Relaxed structures from a DFT study of atomic O adsorbed on bare tetragonal SrTiO3(001), TiO2-ended

They can include metastable forms and reference structures, such as a clean host or a free molecule. Learned potentials proposed many of the starting structures, and made any amorphous part.

A slab (O65Sr16Ti24), relaxed in r2SCAN+rVV10 with the first 40 atoms held:
105
Lattice="11.0046 0 0 0 11.0046 0 0 0 25" pbc="T T F"
O 1.368 1.44 5.019
O 4.113 1.425 5.011
O 6.871 1.44 5.019
O 9.615 1.425 5.011
O 1.376 4.192 5.007
O 4.133 4.176 5
O 6.878 4.192 5.007
O 9.636 4.176 5
O 1.368 6.943 5.019
O 4.113 6.928 5.011
O 6.871 6.943 5.019
O 9.615 6.928 5.011
O 1.376 9.694 5.007
O 4.133 9.679 5
O 6.878 9.694 5.007
O 9.636 9.679 5
Ti 2.747 2.672 5.094
Ti 8.249 2.672 5.094
Ti 5.495 5.42 5.092
Ti 10.997 5.42 5.092
Ti 2.747 8.175 5.094
Ti 8.249 8.175 5.094
Ti 5.495 10.922 5.092
Ti 10.997 10.922 5.092
Sr -0.001 2.709 6.84
Sr 5.502 2.709 6.84
Sr 2.739 5.46 6.839
Sr 8.241 5.46 6.839
Sr -0.001 8.211 6.84
Sr 5.502 8.211 6.84
Sr 2.739 10.963 6.839
Sr 8.241 10.963 6.839
O 5.492 0.015 6.94
O 10.994 0.015 6.94
O 2.755 2.787 6.94
O 8.258 2.787 6.94
O 5.492 5.518 6.94
O 10.994 5.518 6.94
O 2.755 8.29 6.94
O 8.258 8.29 6.94
O 1.489 1.288 8.886
O 6.999 1.291 8.876
O 4.253 1.512 8.903
O 9.751 1.521 8.889
Ti 8.254 2.671 8.894
O 6.763 4.043 8.91
O 1.252 4.052 8.906
O 4.013 4.278 8.893
O 9.505 4.273 8.904
Ti 5.476 5.425 8.886
Ti 10.974 5.427 8.888
O 1.485 6.802 8.884
O 6.984 6.79 8.873
O 4.234 7.025 8.905
O 9.736 7.03 8.867
Ti 2.74 8.186 8.89
Ti 8.233 8.176 8.884
O 6.774 9.543 8.872
O 1.259 9.551 8.893
O 4.014 9.771 8.909
Ti 5.473 10.94 8.889
Ti 10.991 10.943 8.894
Ti 2.745 2.682 8.954
O 9.525 9.778 8.957
O 2.765 2.764 10.845
O 10.975 5.562 10.832
O 8.223 8.212 10.847
O 5.562 10.977 10.835
O 0.058 0.058 10.886
Sr 5.481 2.736 10.942
O 8.276 2.724 10.851
Sr 2.716 5.504 10.917
O 5.502 5.509 10.857
Sr 8.223 5.462 10.93
Sr 10.97 8.217 10.904
O 2.734 8.277 10.85
Sr 5.459 8.257 10.924
Sr 8.197 10.978 10.926
Sr 2.742 0.005 10.952
Sr 11.003 2.744 10.967
Ti 5.42 0.002 12.687
O 4.2 1.351 12.675
Ti 8.174 2.733 12.699
O 1.427 4.184 12.679
Ti 10.921 5.5 12.682
Ti 5.456 5.556 12.694
Ti 8.161 8.223 12.685
Ti 2.651 8.266 12.697
O 9.654 9.584 12.722
Ti 10.86 10.93 12.711
O 9.672 1.333 12.831
O 1.418 1.363 12.762
O 6.931 1.359 12.783
Ti 2.771 2.89 12.825
O 6.933 4.103 12.761
O 9.691 4.112 12.756
O 6.896 6.842 12.806
O 1.407 6.902 12.774
O 4.158 6.856 12.77
O 9.65 6.863 12.797
O 1.409 9.638 12.822
O 4.178 9.618 12.76
O 6.937 9.59 12.79
O 4.191 4.117 12.854
O 1.844 1.815 14.077

A slab (O65Sr16Ti24), relaxed in r2SCAN+rVV10 with the first 40 atoms held:
105
Lattice="11.0046 0 0 0 11.0046 0 0 0 25" pbc="T T F"
O 1.368 1.44 5.019
O 4.113 1.425 5.011
O 6.871 1.44 5.019
O 9.615 1.425 5.011
O 1.376 4.192 5.007
O 4.133 4.176 5
O 6.878 4.192 5.007
O 9.636 4.176 5
O 1.368 6.943 5.019
O 4.113 6.928 5.011
O 6.871 6.943 5.019
O 9.615 6.928 5.011
O 1.376 9.694 5.007
O 4.133 9.679 5
O 6.878 9.694 5.007
O 9.636 9.679 5
Ti 2.747 2.672 5.094
Ti 8.249 2.672 5.094
Ti 5.495 5.42 5.092
Ti 10.997 5.42 5.092
Ti 2.747 8.175 5.094
Ti 8.249 8.175 5.094
Ti 5.495 10.922 5.092
Ti 10.997 10.922 5.092
Sr -0.001 2.709 6.84
Sr 5.502 2.709 6.84
Sr 2.739 5.46 6.839
Sr 8.241 5.46 6.839
Sr -0.001 8.211 6.84
Sr 5.502 8.211 6.84
Sr 2.739 10.963 6.839
Sr 8.241 10.963 6.839
O 5.492 0.015 6.94
O 10.994 0.015 6.94
O 2.755 2.787 6.94
O 8.258 2.787 6.94
O 5.492 5.518 6.94
O 10.994 5.518 6.94
O 2.755 8.29 6.94
O 8.258 8.29 6.94
O 1.479 1.283 8.895
O 6.989 1.29 8.878
O 4.247 1.523 8.896
O 9.735 1.522 8.895
Ti 8.242 2.667 8.889
O 1.251 4.048 8.883
O 6.763 4.046 8.897
O 4.014 4.284 8.919
O 9.509 4.274 8.918
Ti 5.481 5.427 8.89
Ti 10.986 5.418 8.887
O 1.494 6.798 8.899
O 6.999 6.805 8.862
O 4.245 7.033 8.885
O 9.751 7.024 8.886
Ti 2.752 8.176 8.894
Ti 8.266 8.173 8.885
O 1.254 9.54 8.895
O 6.755 9.557 8.949
O 4.007 9.785 8.905
O 9.502 9.775 8.878
Ti 5.469 10.935 8.895
Ti 10.993 10.925 8.886
Ti 2.746 2.674 8.956
O 2.736 2.769 10.845
O 5.555 5.573 10.832
O 8.296 8.233 10.849
O 2.778 8.283 10.85
O 10.964 10.985 10.835
O 5.467 0.069 10.89
Sr 5.463 2.747 10.947
O 8.229 2.74 10.851
Sr 10.976 2.713 10.924
O 0.017 5.515 10.858
Sr 2.725 5.473 10.948
Sr 8.217 5.451 10.924
Sr 0.007 8.23 10.933
Sr 5.495 8.2 10.924
Sr 8.254 10.97 10.905
Sr 2.723 10.995 10.969
O 1.336 1.411 12.68
Ti 8.166 2.713 12.696
O 4.163 4.184 12.658
Ti 5.428 5.483 12.682
Ti 10.944 5.454 12.694
Ti 2.689 8.238 12.697
Ti 8.274 8.157 12.685
O 6.934 9.649 12.734
Ti 5.574 10.852 12.713
Ti 10.93 10.987 12.683
O 4.149 1.407 12.771
O 6.887 1.396 12.829
O 9.631 1.375 12.766
Ti 2.608 2.764 12.826
O 6.913 4.148 12.765
O 9.666 4.142 12.759
O 1.414 6.918 12.766
O 4.17 6.902 12.774
O 6.934 6.92 12.794
O 9.671 6.889 12.804
O 9.665 9.632 12.79
O 1.421 9.661 12.761
O 4.19 9.653 12.821
O 1.391 4.183 12.864
O 3.695 1.848 14.08

A slab (O65Sr16Ti24), relaxed in r2SCAN+rVV10 with the first 40 atoms held:
105
Lattice="11.0046 0 0 0 11.0046 0 0 0 25" pbc="T T F"
O 1.368 1.44 5.019
O 4.113 1.425 5.011
O 6.871 1.44 5.019
O 9.615 1.425 5.011
O 1.376 4.192 5.007
O 4.133 4.176 5
O 6.878 4.192 5.007
O 9.636 4.176 5
O 1.368 6.943 5.019
O 4.113 6.928 5.011
O 6.871 6.943 5.019
O 9.615 6.928 5.011
O 1.376 9.694 5.007
O 4.133 9.679 5
O 6.878 9.694 5.007
O 9.636 9.679 5
Ti 2.747 2.672 5.094
Ti 8.249 2.672 5.094
Ti 5.495 5.42 5.092
Ti 10.997 5.42 5.092
Ti 2.747 8.175 5.094
Ti 8.249 8.175 5.094
Ti 5.495 10.922 5.092
Ti 10.997 10.922 5.092
Sr -0.001 2.709 6.84
Sr 5.502 2.709 6.84
Sr 2.739 5.46 6.839
Sr 8.241 5.46 6.839
Sr -0.001 8.211 6.84
Sr 5.502 8.211 6.84
Sr 2.739 10.963 6.839
Sr 8.241 10.963 6.839
O 5.492 0.015 6.94
O 10.994 0.015 6.94
O 2.755 2.787 6.94
O 8.258 2.787 6.94
O 5.492 5.518 6.94
O 10.994 5.518 6.94
O 2.755 8.29 6.94
O 8.258 8.29 6.94
O 1.476 1.285 8.894
O 6.985 1.292 8.878
O 4.244 1.524 8.899
O 9.731 1.521 8.896
Ti 8.244 2.664 8.891
O 1.25 4.05 8.883
O 6.761 4.047 8.896
O 4.011 4.284 8.918
O 9.509 4.273 8.918
Ti 5.485 5.424 8.891
Ti 10.988 5.417 8.887
O 1.491 6.8 8.9
O 6.995 6.807 8.863
O 4.242 7.033 8.886
O 9.748 7.023 8.887
Ti 2.756 8.175 8.895
Ti 8.268 8.173 8.885
O 1.253 9.54 8.896
O 6.754 9.559 8.948
O 4.004 9.786 8.903
O 9.501 9.774 8.877
Ti 5.471 10.934 8.895
Ti 10.997 10.923 8.887
Ti 2.749 2.674 8.956
O 2.726 2.773 10.846
O 5.55 5.576 10.832
O 8.291 8.239 10.848
O 10.962 10.993 10.835
O 5.46 0.07 10.888
O 8.221 2.747 10.851
Sr 10.979 2.706 10.919
Sr 8.225 5.448 10.922
O 0.013 5.519 10.858
Sr 2.735 5.462 10.943
Sr 0.023 8.219 10.931
Sr 5.506 8.194 10.923
O 2.775 8.29 10.851
Sr 8.266 10.957 10.906
Sr 5.475 2.736 10.952
Sr 2.733 10.99 10.967
O 1.309 1.434 12.689
Ti 8.227 2.652 12.698
O 4.146 4.204 12.662
Ti 5.491 5.423 12.684
Ti 10.943 5.457 12.694
Ti 2.759 8.175 12.698
Ti 8.273 8.162 12.686
O 6.918 9.658 12.734
Ti 5.569 10.862 12.713
Ti 10.998 10.924 12.685
O 4.129 1.419 12.758
O 6.861 1.415 12.829
O 9.595 1.411 12.771
Ti 2.6 2.77 12.826
O 6.881 4.182 12.768
O 9.646 4.164 12.759
O 1.396 6.939 12.766
O 4.139 6.933 12.777
O 6.912 6.942 12.793
O 9.659 6.902 12.803
O 1.385 9.696 12.764
O 4.165 9.676 12.825
O 9.64 9.656 12.79
O 1.38 4.197 12.865
O 3.684 1.847 14.074
